Relaxed structures from a DFT study of these cases:
- the reaction Zn(Me2amd)2* + 2 H* (on O) → Zn vacancy holding 2 H + Zn(Me2amd)2(g) (Me2amd = N,N'-dimethylacetamidinate) at a top Zn atom (originally bonded to 3 O) on bare wurtzite ZnO(10-10)
- a top Zn atom (originally bonded to 3 O) carrying 2 Me2amd (the surface has 2 H on its O atoms; Me2amd = N,N'-dimethylacetamidinate) on bare wurtzite ZnO(10-10)
- a top Zn atom (originally bonded to 3 O) carrying 1 Me2amd (the surface has 1 H on its O atoms; Me2amd = N,N'-dimethylacetamidinate) on bare wurtzite ZnO(10-10)
- the etch reaction ZnO(s) + 2 H(Me2amd)(g) → Zn(Me2amd)2(g) + H2O(g) (Me2amd = N,N'-dimethylacetamidinate) of bulk ZnO (P63mc)
- the reaction Zn* + 2 H(Me2amd)(g) → Zn vacancy holding 2 H + Zn(Me2amd)2(g) (Me2amd = N,N'-dimethylacetamidinate) at a top Zn atom (originally bonded to 3 O) on bare wurtzite ZnO(10-10)
- the reaction Zn(Me2amd)* + H(Me2amd)(g) → Zn(Me2amd)2* + H* (on O) (Me2amd = N,N'-dimethylacetamidinate) at a top Zn atom (originally bonded to 3 O) on bare wurtzite ZnO(10-10)

They can include metastable forms and reference structures, such as a clean host or a free molecule. Learned potentials proposed many of the starting structures, and made any amorphous part.

A slab (C8H20N4O64Zn64), relaxed in r2SCAN+rVV10 with the first 64 atoms held:
160
Lattice="12.232 0 0 -5.4269 10.9622 0 0 0 30" pbc="T T F"
O 2.527 0.332 6
O 8.643 0.332 6
O 4.228 3.072 6
O 10.344 3.072 6
O -0.187 5.813 6
O 5.929 5.813 6
O 1.514 8.554 6
O 7.63 8.554 6
Zn 0.992 1.289 6.344
Zn 7.108 1.289 6.344
Zn 2.693 4.03 6.344
Zn 8.809 4.03 6.344
Zn -1.722 6.77 6.344
Zn 4.394 6.77 6.344
Zn -0.02 9.511 6.344
Zn 6.096 9.511 6.344
Zn 3.892 1.382 6.815
Zn 10.008 1.382 6.815
Zn -0.522 4.123 6.815
Zn 5.593 4.123 6.815
Zn 1.179 6.863 6.815
Zn 7.295 6.863 6.815
Zn -3.236 9.604 6.815
Zn 2.88 9.604 6.815
O 5.562 0.35 6.964
O 11.678 0.35 6.964
O 1.147 3.091 6.964
O 7.263 3.091 6.964
O 2.848 5.832 6.964
O 8.964 5.832 6.964
O -1.566 8.572 6.964
O 4.55 8.572 6.964
O 3.349 1.715 8.765
O 9.465 1.715 8.765
O -1.066 4.455 8.765
O 5.05 4.455 8.765
O 0.635 7.196 8.765
O 6.751 7.196 8.765
O -3.779 9.936 8.765
O 2.336 9.936 8.765
Zn 6.102 0.01 8.878
Zn 12.218 0.01 8.878
Zn 1.687 2.75 8.878
Zn 7.803 2.75 8.878
Zn 3.389 5.491 8.878
Zn 9.505 5.491 8.878
Zn -1.026 8.231 8.878
Zn 5.09 8.231 8.878
Zn 3.021 0.02 9.675
Zn 9.136 0.02 9.675
Zn 4.722 2.76 9.675
Zn 10.838 2.76 9.675
Zn 0.307 5.501 9.675
Zn 6.423 5.501 9.675
Zn 2.008 8.242 9.675
Zn 8.124 8.242 9.675
O 0.285 1.722 9.758
O 6.401 1.722 9.758
O 1.986 4.463 9.758
O 8.102 4.463 9.758
O -2.428 7.203 9.758
O 3.688 7.203 9.758
O -0.727 9.944 9.758
O 5.389 9.944 9.758
O 7.58 8.593 11.538
O 2.504 0.288 11.576
O 8.626 0.377 11.575
Zn 0.826 1.335 11.639
Zn 6.924 1.391 11.646
O 4.234 3.085 11.585
O 10.332 3.091 11.56
Zn 2.547 4.118 11.632
Zn 8.645 4.083 11.592
O -0.203 5.818 11.554
O 5.875 5.844 11.556
Zn -1.835 6.899 11.587
Zn 4.203 6.894 11.639
O 1.467 8.551 11.58
Zn 5.91 9.64 11.647
Zn -0.21 9.614 11.652
Zn -0.438 4.076 12.433
O 8.919 5.87 12.362
Zn 7.259 6.895 12.403
Zn 2.856 9.624 12.435
Zn 3.872 1.366 12.451
Zn 10.038 1.407 12.5
O 1.199 3.033 12.523
O 7.265 3.101 12.549
Zn 5.608 4.16 12.493
O 2.853 5.822 12.536
Zn 1.169 6.826 12.498
Zn -3.282 9.555 12.548
O 5.558 0.344 12.573
O 11.675 0.341 12.595
O -1.566 8.54 12.595
O 4.531 8.586 12.561
Zn -2.684 5.462 14.093
O -1.033 4.481 14.26
O 6.807 7.266 14.34
O 3.34 1.669 14.378
O 9.466 1.795 14.395
O 5.133 4.525 14.406
O 0.631 7.136 14.414
O -3.826 9.774 14.414
O 2.313 9.969 14.362
Zn 6.054 0.045 14.539
Zn 1.644 2.729 14.489
Zn 7.771 2.789 14.462
Zn 3.374 5.483 14.461
Zn -0.99 8.231 14.487
Zn 5.05 8.292 14.5
H 7.423 7.981 14.609
Zn -5.398 10.934 14.564
Zn 4.844 2.699 14.94
Zn 2.165 8.147 14.924
Zn -2.333 10.791 14.945
Zn 3.871 10.942 14.941
Zn -1.272 2.781 15.215
O 8.179 4.569 15.186
O 0.271 1.71 15.341
O 6.412 1.766 15.332
O 2.036 4.422 15.265
Zn 0.38 5.377 15.295
O 3.709 7.191 15.288
O -0.731 9.911 15.344
Zn 6.491 5.523 15.409
O -2.282 6.95 15.401
O 5.369 9.956 15.363
H -3.027 7.544 15.574
Zn 9.205 5.23 16.704
N -1.819 3.7 17.131
H 4.332 4.9 17.14
H 8.745 2.442 17.167
N -0.044 5.159 17.3
N 6.17 5.864 17.321
H 1.373 6.646 17.625
H 4.18 6.577 17.599
H 10.217 1.654 17.75
C 9.656 2.596 17.749
C -0.646 4.085 17.739
H 2.014 5.018 17.805
C 4.787 5.68 17.754
N 8.325 6.485 17.877
C 1.142 5.647 18.002
C 7.009 6.53 18.099
H -1.996 7.201 18.288
H 0.08 2.222 18.378
H -3.238 8.435 18.418
C -3.021 7.379 18.614
H 9.358 2.82 18.779
C -0.089 3.209 18.818
H 4.725 5.356 18.798
H 0.977 5.731 19.079
H 0.856 3.578 19.202
H 5.425 7.452 19.242
H 6.934 8.361 19.191
C 6.505 7.359 19.25
H -0.79 3.083 19.645
H -3.065 7.219 19.697
H 6.82 6.932 20.206
